Relaxed structures from a DFT study of a free-standing (10-10) film of 6 cation layers cut from wurtzite (P63mc) AlN; in-plane lattice relaxed, with areas as cut, bare

They can include metastable forms, forms that only their symmetry keeps from distorting, and reference structures, such as a clean host or a free molecule. Many lattices were held, and may come from another functional. Learned potentials proposed many of the starting structures, and made any amorphous part.

A film (12 Al and 12 N atoms), relaxed in r2SCAN+rVV10 with the lattice free:
24
Lattice="3.1294 0 0 -0.0001 4.979 0 0 0 28.2" pbc="T T F"
N 3.123 1.867 7.025
Al 3.123 0.114 7.219
Al 1.558 2.451 7.774
N 1.558 4.353 7.843
Al 1.558 0.005 9.681
N 1.558 1.894 9.65
Al 3.123 2.472 10.516
N 3.123 4.38 10.526
N 3.123 1.895 12.323
Al 3.123 4.975 12.325
Al 1.558 2.483 13.202
N 1.558 4.384 13.202
N 1.558 1.894 14.998
Al 1.558 4.972 14.998
Al 3.123 2.486 15.875
N 3.123 4.384 15.877
N 3.123 1.89 17.674
Al 3.123 4.962 17.684
Al 1.558 2.495 18.519
N 1.558 4.383 18.55
N 1.558 1.864 20.357
Al 1.558 4.94 20.426
Al 3.123 2.604 20.981
N 3.123 4.357 21.175
